Relaxed structures from a DFT study of these cases:
- (ethylcyclopentadienyl)(pyrrolyl)ruthenium adsorbed on a full inhibitor layer of acetylacetone (enol) (bound by Hacac + NH2* → C5H7O2* + NH3; 3.4 per nm²) on amorphous Si3N4 with 4.3 NH2 and 4.3 NH per nm²
- the reaction N-H* + Ru(EtCp)(NC4H4) → N-Ru(EtCp)* + pyrrole (Ru(EtCp)(NC4H4) = (ethylcyclopentadienyl)(pyrrolyl)ruthenium) at a full inhibitor layer of acetylacetone (enol) (bound by Hacac + NH2* → C5H7O2* + NH3; 3.4 per nm²) on amorphous Si3N4 with 4.3 NH2 and 4.3 NH per nm²
- the reaction [C5H7O2]* + Ru(EtCp)(NC4H4) → EtCp* + [C5H7O2]Ru(NC4H4) (Ru(EtCp)(NC4H4) = (ethylcyclopentadienyl)(pyrrolyl)ruthenium) at a full inhibitor layer of acetylacetone (enol) (bound by Hacac + NH2* → C5H7O2* + NH3; 3.4 per nm²) on amorphous Si3N4 with 4.3 NH2 and 4.3 NH per nm²
- (ethylcyclopentadienyl)(pyrrolyl)ruthenium adsorbed on a full inhibitor layer of acetylacetone (enol) (bound by Hacac + NH2* → C5H7O2* + NH3; 3.4 per nm²), less one molecule per cell, on amorphous Si3N4 with 4.3 NH2 and 4.3 NH per nm²
- the reaction N-H* + Ru(EtCp)(NC4H4) → N-Ru(EtCp)* + pyrrole (Ru(EtCp)(NC4H4) = (ethylcyclopentadienyl)(pyrrolyl)ruthenium) at a full inhibitor layer of acetylacetone (enol) (bound by Hacac + NH2* → C5H7O2* + NH3; 3.4 per nm²), less one molecule per cell, on amorphous Si3N4 with 4.3 NH2 and 4.3 NH per nm²
- the reaction [C5H7O2]* + Ru(EtCp)(NC4H4) → EtCp* + [C5H7O2]Ru(NC4H4) (Ru(EtCp)(NC4H4) = (ethylcyclopentadienyl)(pyrrolyl)ruthenium) at a full inhibitor layer of acetylacetone (enol) (bound by Hacac + NH2* → C5H7O2* + NH3; 3.4 per nm²), less one molecule per cell, on amorphous Si3N4 with 4.3 NH2 and 4.3 NH per nm²

They can include metastable forms and reference structures, such as a clean host or a free molecule. Learned potentials proposed many of the starting structures, and made any amorphous part.

A slab (C31H61N43O8RuSi31), relaxed in r2SCAN+rVV10 with the first 39 atoms held:
175
Lattice="10.7284 0 0 0.5929 10.8538 0 0 0 30" pbc="T T F"
H 2.188 4.547 6
H 5.754 2.33 6.18
H 10.494 4.261 6.169
H 3.997 7.335 6.398
H 6.981 8.052 6.418
H 3.483 2.948 6.589
H 6.258 10.457 6.727
H 5.228 4.859 6.786
Si 1.007 4.577 6.898
H 1.956 8.568 7.009
H 10.335 1.802 7.178
N 3.734 6.919 7.282
Si 5.192 1.868 7.478
N 3.711 2.662 7.536
N 8.811 6.255 7.483
H 2.967 10.382 7.474
N 5.474 0.144 7.553
H 8.732 0.884 7.606
H 11.187 8.916 7.608
N 0.959 6.191 7.706
Si 7.428 7.49 7.714
N 8.138 0.096 7.828
Si 4.791 5.75 7.882
Si 2.231 7.385 7.867
N 10.335 8.554 8.019
N 1.193 3.546 8.275
Si 10.277 6.88 8.401
N 3.258 10.443 8.433
Si 10.619 2.415 8.501
N 6.178 6.616 8.522
Si 6.697 0.455 8.707
N 6.376 2.136 8.839
Si 2.889 3.427 8.774
Si 9.291 9.658 8.783
Si 8.696 4.95 8.914
N 7.897 8.588 8.904
N 9.094 3.269 8.985
N 3.942 4.813 9.137
N 2.371 7.853 9.543
Si 2.263 0.797 9.613
N 0.543 1.134 9.553
Si 3.489 9.264 9.636
Si 7.497 3.024 9.836
N 9.794 5.967 9.784
N 7.276 4.738 9.898
N 3.066 2.273 10.006
N 4.988 8.64 10.016
Si 6.647 8.921 10.044
Si 6.428 6.2 10.216
N 7.118 10.531 10.348
N 9.663 10.511 10.313
Si 3.932 5.098 10.825
N 3.429 10.569 10.804
Si 10.542 0.258 10.896
Si 1.969 7.074 11.109
N 7.047 7.587 11.093
N 5.016 6.29 11.244
N 2.316 5.342 11.33
N 7.778 2.423 11.441
Si 10.027 5.754 11.446
Si 8.447 10.341 11.513
Si 3.668 2.451 11.619
N 4.659 3.79 11.59
Si 4.713 7.955 11.631
N 0.98 9.685 11.638
N 11.11 7.054 11.739
N 10.515 4.106 11.768
N 3.045 7.991 12.141
N 4.755 1.265 12.194
N 10.506 1.363 12.254
Si 9.429 2.764 12.279
Si 1.411 4.227 12.339
Si 4.397 10.699 12.255
H 5.129 4.05 12.446
Si 10.658 8.566 12.432
N 8.977 8.858 12.364
Si 6.456 1.71 12.516
N 8.73 6.032 12.53
Si 7.935 7.517 12.522
N 2.231 2.712 12.602
N 5.298 9.281 12.598
N 7.428 0.385 12.915
Si 2.162 9.349 12.869
Si 1.284 1.371 13.206
H 8.527 5.274 13.18
N 2.957 10.832 13.311
H 5.322 9.076 13.602
O 6.237 2.86 13.691
H 7.765 10.657 13.704
N 9.031 3.278 13.849
H 3.511 6.185 13.816
O 1.138 4.841 13.9
O 7.01 7.607 13.916
N 0.889 8.756 13.886
H 3.771 4.445 14.04
H 6.135 5.246 14.293
H 9.752 3.746 14.394
H 8.506 2.681 14.468
C 3.4 5.356 14.52
H 1.028 8.023 14.571
O 0.722 1.631 14.743
C 1.976 5.165 14.882
C 6.276 3.225 14.968
H 9.303 6.742 15.032
O 4.448 8.194 15.045
H 9.343 8.508 15.019
O 5.689 0.29 15.084
C 6.511 4.683 15.147
H 9.029 0.978 15.239
H 7.59 4.856 15.211
C 7.394 7.704 15.198
H 3.03 2.792 15.355
H 3.997 5.564 15.4
H 3.306 1.07 15.534
C 8.855 7.639 15.468
H 10.593 10.422 15.513
C 1.32 1.646 15.946
C 9.309 0.257 16.007
C 2.78 1.926 15.967
C 6.166 2.403 16.043
C 5.932 0.978 16.078
O 9.99 4.741 16.143
H 6.061 5.051 16.065
C 5.058 8.039 16.104
C 1.573 5.306 16.177
C 6.492 7.853 16.203
H 9.013 10.582 16.348
H 9.058 7.649 16.536
C 0.278 5.049 16.767
H 2.362 5.576 16.868
H 3.138 2.092 16.982
H 6.265 2.894 17.002
C 0.603 1.412 17.071
C 9.961 0.934 17.183
H 6.901 7.821 17.206
H 3.24 8.109 17.228
C 4.311 8.044 17.414
H 6.511 10.143 17.39
C 5.97 0.372 17.459
H 7.974 5.25 17.682
H 5.123 0.747 18.042
H 6.883 0.676 17.981
H 1.104 1.572 18.018
H 4.566 7.15 17.991
H 4.621 8.907 18.011
O 9.372 1.003 18.263
C 10.977 5.145 18.277
C 7.328 4.765 18.401
N 6.023 5.19 18.584
H 9.956 5.191 18.649
H 0.817 6.008 18.631
H 8.882 9.402 18.575
H 0.723 4.249 18.691
H 8.907 7.622 18.651
H 8.528 3.033 19.184
C 7.611 3.604 19.176
C 8.917 8.54 19.243
C 5.469 4.31 19.498
H 6.801 8.64 19.672
H 4.437 4.41 19.803
H 9.872 8.585 19.771
C 6.411 3.312 19.885
C 7.747 8.548 20.216
Ru 7.108 5.313 20.483
H 6.245 2.496 20.571
H 9.741 6.461 20.949
H 7.815 9.438 20.855
C 7.684 7.335 21.091
C 8.751 6.425 21.376
H 5.578 7.377 21.848
C 6.548 6.901 21.851
C 8.276 5.439 22.297
C 6.913 5.743 22.6
H 8.848 4.614 22.694
H 6.27 5.183 23.262

A slab (C31H61N43O8RuSi31), relaxed in r2SCAN+rVV10 with the first 39 atoms held:
175
Lattice="10.7284 0 0 0.5929 10.8538 0 0 0 30" pbc="T T F"
H 2.188 4.547 6
H 5.754 2.33 6.18
H 10.494 4.261 6.169
H 3.997 7.335 6.398
H 6.981 8.052 6.418
H 3.483 2.948 6.589
H 6.258 10.457 6.727
H 5.228 4.859 6.786
Si 1.007 4.577 6.898
H 1.956 8.568 7.009
H 10.335 1.802 7.178
N 3.734 6.919 7.282
Si 5.192 1.868 7.478
N 3.711 2.662 7.536
N 8.811 6.255 7.483
H 2.967 10.382 7.474
N 5.474 0.144 7.553
H 8.732 0.884 7.606
H 11.187 8.916 7.608
N 0.959 6.191 7.706
Si 7.428 7.49 7.714
N 8.138 0.096 7.828
Si 4.791 5.75 7.882
Si 2.231 7.385 7.867
N 10.335 8.554 8.019
N 1.193 3.546 8.275
Si 10.277 6.88 8.401
N 3.258 10.443 8.433
Si 10.619 2.415 8.501
N 6.178 6.616 8.522
Si 6.697 0.455 8.707
N 6.376 2.136 8.839
Si 2.889 3.427 8.774
Si 9.291 9.658 8.783
Si 8.696 4.95 8.914
N 7.897 8.588 8.904
N 9.094 3.269 8.985
N 3.942 4.813 9.137
N 2.371 7.853 9.543
Si 2.263 0.798 9.611
N 0.543 1.134 9.553
Si 3.488 9.264 9.635
Si 7.498 3.025 9.838
N 9.794 5.967 9.787
N 7.276 4.738 9.898
N 3.068 2.272 10.003
N 4.987 8.638 10.016
Si 6.646 8.92 10.044
Si 6.428 6.2 10.216
N 7.117 10.531 10.348
N 9.662 10.511 10.315
Si 3.929 5.1 10.823
N 3.429 10.57 10.801
Si 10.544 0.254 10.896
Si 1.965 7.077 11.11
N 7.053 7.585 11.09
N 5.015 6.291 11.244
N 2.312 5.343 11.322
N 7.78 2.431 11.448
Si 10.024 5.757 11.451
Si 8.444 10.342 11.515
Si 3.665 2.452 11.617
N 4.655 3.792 11.592
Si 4.706 7.955 11.632
N 0.98 9.682 11.64
N 11.106 7.057 11.742
N 10.51 4.111 11.783
N 3.041 7.991 12.141
N 4.754 1.269 12.196
Si 4.394 10.702 12.25
N 10.506 1.36 12.255
Si 9.435 2.762 12.288
Si 1.415 4.228 12.338
Si 10.654 8.569 12.44
N 8.972 8.863 12.372
Si 6.455 1.718 12.517
H 5.097 4.058 12.461
N 8.728 6.038 12.541
Si 7.929 7.521 12.525
N 2.225 2.708 12.594
N 5.301 9.286 12.588
N 7.421 0.389 12.917
Si 2.161 9.347 12.878
Si 1.283 1.369 13.208
H 8.531 5.292 13.202
N 2.96 10.832 13.306
H 5.321 9.08 13.589
O 6.224 2.852 13.706
H 3.68 5.945 13.707
H 7.751 10.659 13.702
N 9.053 3.219 13.882
O 1.175 4.858 13.891
O 6.982 7.606 13.905
N 0.879 8.772 13.892
H 3.764 4.226 14.165
H 6.2 5.243 14.253
H 9.769 3.708 14.416
H 8.626 2.528 14.483
C 3.474 5.226 14.503
H 1.009 8.07 14.61
O 0.771 1.606 14.771
C 2.033 5.21 14.844
H 9.515 0.099 14.868
C 6.327 3.238 14.97
O 4.364 8.123 14.951
H 9.28 8.537 15.023
O 5.693 0.323 15.129
C 6.57 4.696 15.12
H 9.229 6.78 15.13
H 3.434 1.633 15.182
H 7.649 4.861 15.188
C 7.324 7.74 15.195
H 4.065 5.496 15.37
C 8.774 7.699 15.509
C 9.273 0.201 15.927
C 1.459 1.234 15.877
C 2.792 1.871 16.035
H 6.113 5.085 16.025
C 4.956 8.071 16.03
C 5.993 1.012 16.107
H 9.122 1.267 16.119
C 6.249 2.43 16.06
H 2.672 2.958 16.074
C 1.627 5.538 16.102
O 10.072 4.883 16.162
C 6.389 7.898 16.17
H 8.958 10.502 16.159
H 8.96 7.778 16.579
C 0.308 5.445 16.685
C 0.955 0.364 16.78
H 2.413 5.891 16.758
C 10.986 10.541 16.789
H 3.283 1.538 16.947
H 6.391 2.929 17.012
H 3.122 8.294 17.119
H 6.774 7.903 17.184
C 4.188 8.202 17.32
H 6.675 10.166 17.402
C 6.074 0.396 17.486
H 7.912 5.532 17.462
H 1.601 0.097 17.608
O 10.798 9.594 17.553
H 11.047 7.19 17.925
H 4.528 9.091 17.86
H 6.963 0.741 18.019
C 10.915 6.108 18.038
H 4.402 7.344 17.965
H 5.208 0.709 18.077
C 7.42 5.063 18.299
H 9.946 5.909 18.49
N 6.113 5.374 18.639
H 0.983 5.763 18.702
H 8.919 3.585 19.067
C 7.938 4.031 19.133
H 6.31 8.987 19.471
H 8.922 8.253 19.617
C 5.803 4.556 19.711
C 6.896 3.705 20.047
H 4.82 4.585 20.156
Ru 7.454 5.823 20.311
H 4.535 7.455 20.431
H 4.039 9.152 20.433
C 8.523 7.709 20.463
C 6.182 8.848 20.548
H 6.922 2.965 20.831
C 4.748 8.438 20.855
H 10.213 6.358 21.035
C 7.213 7.874 21.022
H 6.391 9.825 21.004
C 9.21 6.71 21.216
H 4.568 8.391 21.931
C 7.103 6.97 22.128
C 8.33 6.248 22.243
H 6.235 6.843 22.756
H 8.554 5.487 22.976

A slab (C31H61N43O8RuSi31), relaxed in r2SCAN+rVV10 with the first 39 atoms held:
175
Lattice="10.7284 0 0 0.5929 10.8538 0 0 0 30" pbc="T T F"
H 2.188 4.547 6
H 5.754 2.33 6.18
H 10.494 4.261 6.169
H 3.997 7.335 6.398
H 6.981 8.052 6.418
H 3.483 2.948 6.589
H 6.258 10.457 6.727
H 5.228 4.859 6.786
Si 1.007 4.577 6.898
H 1.956 8.568 7.009
H 10.335 1.802 7.178
N 3.734 6.919 7.282
Si 5.192 1.868 7.478
N 3.711 2.662 7.536
N 8.811 6.255 7.483
H 2.967 10.382 7.474
N 5.474 0.144 7.553
H 8.732 0.884 7.606
H 11.187 8.916 7.608
N 0.959 6.191 7.706
Si 7.428 7.49 7.714
N 8.138 0.096 7.828
Si 4.791 5.75 7.882
Si 2.231 7.385 7.867
N 10.335 8.554 8.019
N 1.193 3.546 8.275
Si 10.277 6.88 8.401
N 3.258 10.443 8.433
Si 10.619 2.415 8.501
N 6.178 6.616 8.522
Si 6.697 0.455 8.707
N 6.376 2.136 8.839
Si 2.889 3.427 8.774
Si 9.291 9.658 8.783
Si 8.696 4.95 8.914
N 7.897 8.588 8.904
N 9.094 3.269 8.985
N 3.942 4.813 9.137
N 2.371 7.853 9.543
Si 2.263 0.798 9.61
N 0.542 1.134 9.554
Si 3.488 9.263 9.635
Si 7.498 3.025 9.838
N 9.793 5.967 9.788
N 7.276 4.738 9.898
N 3.068 2.272 10.002
N 4.987 8.639 10.015
Si 6.647 8.92 10.044
Si 6.428 6.201 10.216
N 7.117 10.531 10.348
N 9.662 10.51 10.317
Si 3.929 5.101 10.823
N 3.427 10.571 10.8
Si 10.545 0.252 10.897
Si 1.964 7.079 11.11
N 7.054 7.585 11.09
N 5.015 6.292 11.244
N 2.312 5.345 11.323
N 7.781 2.431 11.447
Si 10.022 5.758 11.453
Si 8.443 10.342 11.516
Si 3.666 2.453 11.614
N 4.656 3.794 11.592
Si 4.706 7.955 11.632
N 0.98 9.681 11.642
N 11.106 7.058 11.744
N 10.509 4.112 11.785
N 3.041 7.992 12.14
N 4.754 1.269 12.192
Si 4.394 10.703 12.246
N 10.509 1.359 12.255
Si 9.436 2.761 12.287
Si 1.415 4.23 12.338
Si 10.654 8.568 12.443
N 8.97 8.863 12.377
Si 6.456 1.72 12.516
H 5.092 4.059 12.464
N 8.728 6.039 12.544
Si 7.926 7.522 12.529
N 2.227 2.711 12.59
N 5.302 9.289 12.584
N 7.42 0.39 12.917
Si 2.161 9.346 12.88
Si 1.287 1.372 13.204
H 8.53 5.294 13.206
N 2.961 10.832 13.305
H 5.321 9.083 13.585
O 6.208 2.841 13.711
H 3.675 5.944 13.739
H 7.751 10.662 13.705
N 9.052 3.206 13.882
O 1.172 4.855 13.894
O 6.97 7.607 13.903
N 0.88 8.773 13.895
H 3.759 4.222 14.186
H 6.256 5.231 14.199
H 9.757 3.708 14.419
H 8.632 2.509 14.481
C 3.466 5.219 14.53
H 1.007 8.074 14.616
O 0.794 1.623 14.772
H 9.529 0.109 14.859
C 2.021 5.197 14.858
O 4.333 8.116 14.919
C 6.36 3.246 14.963
H 9.261 8.528 15.037
C 6.595 4.707 15.091
O 5.718 0.335 15.163
H 3.461 1.67 15.155
H 7.67 4.877 15.203
H 9.189 6.774 15.161
C 7.294 7.751 15.197
H 4.051 5.482 15.404
C 8.741 7.701 15.527
C 9.316 0.189 15.927
C 1.496 1.238 15.864
C 2.828 1.879 16.022
H 6.1 5.113 15.969
C 4.917 8.102 16.004
C 6.028 1.034 16.129
H 9.172 1.251 16.145
C 6.311 2.447 16.063
H 2.704 2.963 16.097
O 10.041 4.857 16.138
C 1.6 5.509 16.116
C 6.348 7.926 16.159
H 9.005 10.485 16.166
H 8.918 7.787 16.597
C 11.002 5.405 16.682
C 11.05 10.505 16.745
C 1.008 0.346 16.753
H 2.377 5.857 16.786
H 3.332 1.517 16.916
H 6.475 2.955 17.006
H 3.066 8.319 17.063
H 6.721 7.945 17.177
C 4.134 8.296 17.278
C 6.101 0.442 17.52
O 10.888 9.52 17.467
H 6.561 10.219 17.473
H 1.663 0.061 17.567
H 7.829 5.569 17.583
H 4.416 9.252 17.732
H 7.061 0.68 17.985
C 10.86 6.041 18.046
H 11.002 7.124 17.952
H 4.38 7.507 17.996
H 5.328 0.887 18.155
N 5.821 5.338 18.326
C 7.196 5.152 18.352
H 9.879 5.841 18.471
H 0.909 5.678 18.724
H 8.321 8.864 18.67
C 7.574 4.294 19.425
C 5.321 4.608 19.391
H 4.259 4.569 19.579
H 9.577 8.099 19.61
H 8.573 3.965 19.666
C 8.686 8.724 19.69
H 5.731 8.851 19.713
H 9.816 10.565 19.651
C 6.366 3.945 20.096
Ru 6.634 6.124 20.192
C 9.067 10.083 20.28
H 8.193 10.736 20.351
C 7.65 8.037 20.519
C 6.235 8.244 20.45
H 6.261 3.306 20.959
H 9.478 9.97 21.286
C 5.606 7.507 21.501
C 7.887 7.153 21.621
H 4.546 7.462 21.701
H 8.856 6.792 21.933
C 6.632 6.828 22.229
H 6.486 6.177 23.077

A slab (C20H48N42O8Si31), relaxed in r2SCAN+rVV10 with the first 39 atoms held:
149
Lattice="10.7284 0 0 0.5929 10.8538 0 0 0 27.5" pbc="T T F"
H 2.188 4.547 6
H 5.754 2.33 6.18
H 10.494 4.261 6.169
H 3.997 7.335 6.398
H 6.981 8.052 6.417
H 3.483 2.948 6.589
H 6.258 10.457 6.727
H 5.228 4.859 6.786
Si 1.007 4.577 6.898
H 1.956 8.568 7.009
H 10.335 1.802 7.178
N 3.734 6.919 7.282
Si 5.192 1.868 7.478
N 3.711 2.662 7.536
N 8.811 6.255 7.483
H 2.967 10.382 7.474
N 5.474 0.144 7.553
H 8.732 0.884 7.605
H 11.187 8.916 7.608
N 0.959 6.191 7.706
Si 7.428 7.49 7.714
N 8.138 0.096 7.828
Si 4.791 5.75 7.882
Si 2.231 7.385 7.867
N 10.335 8.554 8.019
N 1.193 3.546 8.275
Si 10.277 6.88 8.401
N 3.258 10.443 8.433
Si 10.619 2.415 8.501
N 6.178 6.616 8.522
Si 6.697 0.455 8.707
N 6.376 2.136 8.839
Si 2.889 3.427 8.774
Si 9.291 9.658 8.783
Si 8.696 4.95 8.914
N 7.897 8.588 8.904
N 9.094 3.269 8.985
N 3.942 4.813 9.137
N 2.371 7.853 9.543
Si 2.265 0.799 9.611
N 0.544 1.132 9.55
Si 3.489 9.264 9.635
Si 7.496 3.026 9.838
N 9.793 5.967 9.787
N 7.275 4.739 9.896
N 3.071 2.273 10.003
N 4.988 8.639 10.015
Si 6.647 8.92 10.043
Si 6.427 6.2 10.215
N 7.115 10.532 10.348
N 9.662 10.513 10.315
Si 3.931 5.1 10.824
N 3.431 10.571 10.801
Si 10.547 0.252 10.893
Si 1.964 7.078 11.111
N 7.054 7.585 11.088
N 5.016 6.292 11.245
N 2.313 5.344 11.323
N 7.777 2.435 11.448
Si 10.023 5.755 11.451
Si 8.443 10.346 11.515
Si 3.667 2.453 11.618
N 4.659 3.794 11.597
Si 4.706 7.956 11.63
N 0.983 9.677 11.63
N 11.105 7.056 11.744
N 10.51 4.11 11.782
N 3.042 7.991 12.143
N 4.758 1.271 12.197
N 10.511 1.357 12.25
Si 9.437 2.758 12.284
Si 1.415 4.229 12.339
Si 4.399 10.702 12.25
Si 10.653 8.57 12.438
N 8.97 8.864 12.374
Si 6.456 1.725 12.526
H 5.086 4.064 12.472
N 8.724 6.034 12.538
Si 7.928 7.52 12.523
N 2.229 2.712 12.592
N 5.302 9.284 12.59
N 7.425 0.394 12.918
Si 2.16 9.35 12.874
Si 1.286 1.371 13.204
H 8.534 5.295 13.21
N 2.962 10.834 13.301
H 5.318 9.082 13.592
O 6.213 2.849 13.736
H 7.752 10.66 13.701
H 3.638 6.016 13.771
N 9.051 3.19 13.879
O 1.167 4.854 13.891
O 6.977 7.594 13.903
N 0.878 8.782 13.887
H 3.759 4.29 14.193
H 9.749 3.698 14.42
H 6.233 5.223 14.398
H 8.65 2.477 14.473
C 3.44 5.275 14.549
H 0.994 8.11 14.634
O 0.794 1.618 14.77
H 9.521 0.091 14.864
C 1.992 5.216 14.868
C 6.372 3.181 15.009
O 4.374 8.166 14.989
H 9.282 8.507 15.01
O 5.685 0.265 15.112
H 3.471 1.692 15.145
H 9.233 6.748 15.103
C 6.617 4.633 15.23
C 7.33 7.707 15.191
H 7.695 4.803 15.309
H 4.018 5.537 15.429
C 8.782 7.663 15.494
C 9.344 0.153 15.94
C 1.513 1.227 15.853
C 2.832 1.895 16.009
C 6.021 0.924 16.097
C 6.327 2.333 16.072
H 2.683 2.977 16.074
O 10.016 4.766 16.057
C 1.54 5.508 16.119
C 4.974 8.043 16.057
H 9.215 1.211 16.183
H 6.164 4.973 16.159
C 6.403 7.848 16.178
H 9.04 10.447 16.198
C 10.932 5.339 16.649
H 8.978 7.735 16.56
C 1.05 0.307 16.725
C 11.104 10.44 16.703
H 2.286 5.879 16.81
H 3.341 1.553 16.908
H 6.512 2.801 17.032
H 6.805 7.845 17.184
H 3.157 8.324 17.166
C 4.206 8.102 17.358
O 10.979 9.409 17.361
H 6.7 10.06 17.372
H 1.716 0.019 17.53
C 6.079 0.288 17.468
H 4.294 7.149 17.889
H 5.186 0.572 18.033
H 6.943 0.64 18.034
C 10.712 5.91 18.028
H 10.888 6.991 18.015
H 4.629 8.862 18.02
H 9.696 5.701 18.359
H 0.696 5.479 18.736

A slab (C26H56N44O6RuSi31), relaxed in r2SCAN+rVV10 with the first 39 atoms held:
164
Lattice="10.7284 0 0 0.5929 10.8538 0 0 0 27.5" pbc="T T F"
H 2.188 4.547 6
H 5.754 2.33 6.18
H 10.494 4.261 6.169
H 3.997 7.335 6.398
H 6.981 8.052 6.417
H 3.483 2.948 6.589
H 6.258 10.457 6.727
H 5.228 4.859 6.786
Si 1.007 4.577 6.898
H 1.956 8.568 7.009
H 10.335 1.802 7.178
N 3.734 6.919 7.282
Si 5.192 1.868 7.478
N 3.711 2.662 7.536
N 8.811 6.255 7.483
H 2.967 10.382 7.474
N 5.474 0.144 7.553
H 8.732 0.884 7.605
H 11.187 8.916 7.608
N 0.959 6.191 7.706
Si 7.428 7.49 7.714
N 8.138 0.096 7.828
Si 4.791 5.75 7.882
Si 2.231 7.385 7.867
N 10.335 8.554 8.019
N 1.193 3.546 8.275
Si 10.277 6.88 8.401
N 3.258 10.443 8.433
Si 10.619 2.415 8.501
N 6.178 6.616 8.522
Si 6.697 0.455 8.707
N 6.376 2.136 8.839
Si 2.889 3.427 8.774
Si 9.291 9.658 8.783
Si 8.696 4.95 8.914
N 7.897 8.588 8.904
N 9.094 3.269 8.985
N 3.942 4.813 9.137
N 2.371 7.853 9.543
Si 2.265 0.795 9.615
N 0.547 1.141 9.551
Si 3.491 9.26 9.63
Si 7.498 3.025 9.845
N 9.783 5.975 9.789
N 7.275 4.738 9.893
N 3.064 2.271 10.011
N 4.985 8.622 9.999
Si 6.642 8.923 10.038
Si 6.428 6.197 10.217
N 7.105 10.534 10.337
N 9.648 10.546 10.3
Si 3.937 5.085 10.828
N 3.432 10.56 10.804
Si 10.529 0.276 10.883
Si 1.973 7.07 11.101
N 7.037 7.59 11.1
N 5.018 6.281 11.25
N 2.317 5.34 11.312
Si 10.021 5.766 11.446
N 7.79 2.453 11.464
Si 8.435 10.358 11.501
Si 3.656 2.445 11.634
N 4.641 3.783 11.608
Si 4.722 7.946 11.62
N 0.978 9.693 11.59
N 0.389 7.056 11.734
N 10.507 4.125 11.794
N 3.049 7.993 12.134
N 4.738 1.265 12.239
N 10.488 1.368 12.252
Si 9.427 2.778 12.295
Si 1.419 4.235 12.331
N 8.986 8.875 12.312
Si 4.383 10.705 12.26
Si 10.655 8.58 12.399
H 5.129 3.98 12.48
N 8.704 6.031 12.526
Si 7.955 7.539 12.515
Si 6.46 1.75 12.554
N 2.208 2.71 12.611
N 5.268 9.28 12.584
Si 2.15 9.364 12.824
N 7.388 0.368 12.902
Si 1.257 1.37 13.212
N 2.939 10.836 13.308
H 8.898 5.619 13.433
H 5.787 9.281 13.456
H 3.728 6.018 13.72
H 7.777 10.637 13.708
N 6.202 2.847 13.843
N 0.883 8.783 13.847
N 9.073 3.19 13.931
O 1.203 4.918 13.856
O 7.169 7.824 13.952
H 6.31 5.303 14.12
H 7.051 3.248 14.232
H 9.716 3.86 14.346
H 3.77 4.365 14.337
H 1.021 8.04 14.519
H 8.981 2.407 14.564
H 5.583 2.498 14.562
C 3.454 5.385 14.57
O 0.68 1.571 14.757
C 1.985 5.461 14.778
C 6.698 5.743 15.041
C 6.588 7.217 14.985
H 7.746 5.45 15.129
O 6.18 10.162 15.155
H 10.426 10.249 15.164
H 3.342 1.648 15.309
H 3.986 5.748 15.446
O 9.867 5.939 15.35
H 8.999 0.882 15.551
H 2.558 3.159 15.797
C 1.316 1.448 15.942
H 6.161 5.337 15.896
C 1.449 6.103 15.853
C 5.915 7.931 15.929
C 2.651 2.097 16.032
C 5.693 9.363 15.964
C 9.899 10.775 15.964
C 10.771 6.392 16.059
H 6.94 1.348 16.164
H 9.016 10.215 16.27
H 5.283 3.44 16.574
H 2.149 6.523 16.565
H 3.743 9.894 16.591
H 5.477 7.351 16.732
H 9.879 3.527 16.892
C 0.753 0.832 17.007
H 3.075 1.992 17.027
C 4.749 9.86 17.027
C 10.208 0.127 17.146
C 6.531 1.657 17.111
H 9.441 7.7 17.123
C 10.465 7.338 17.189
H 11.151 8.186 17.199
H 4.427 0.018 17.319
C 5.642 2.755 17.327
H 8.196 5.626 17.392
H 4.027 5.084 17.685
C 9.408 3.777 17.831
H 1.331 0.85 17.924
H 4.716 9.209 17.9
C 8.519 4.864 18.083
H 10.593 6.818 18.143
O 10.499 10.528 18.247
C 6.739 1.003 18.366
H 7.392 0.158 18.537
Ru 7.445 3.042 18.497
C 5.293 2.793 18.717
C 4.365 5.144 18.724
H 5.373 5.566 18.742
C 9.562 3.104 19.076
H 3.691 5.822 19.249
C 5.971 1.699 19.35
H 10.138 2.212 19.269
H 3.346 3.353 19.356
C 4.364 3.764 19.374
N 8.135 4.905 19.41
C 8.764 3.828 20.009
H 5.921 1.46 20.402
H 4.638 3.853 20.429
H 8.643 3.641 21.065
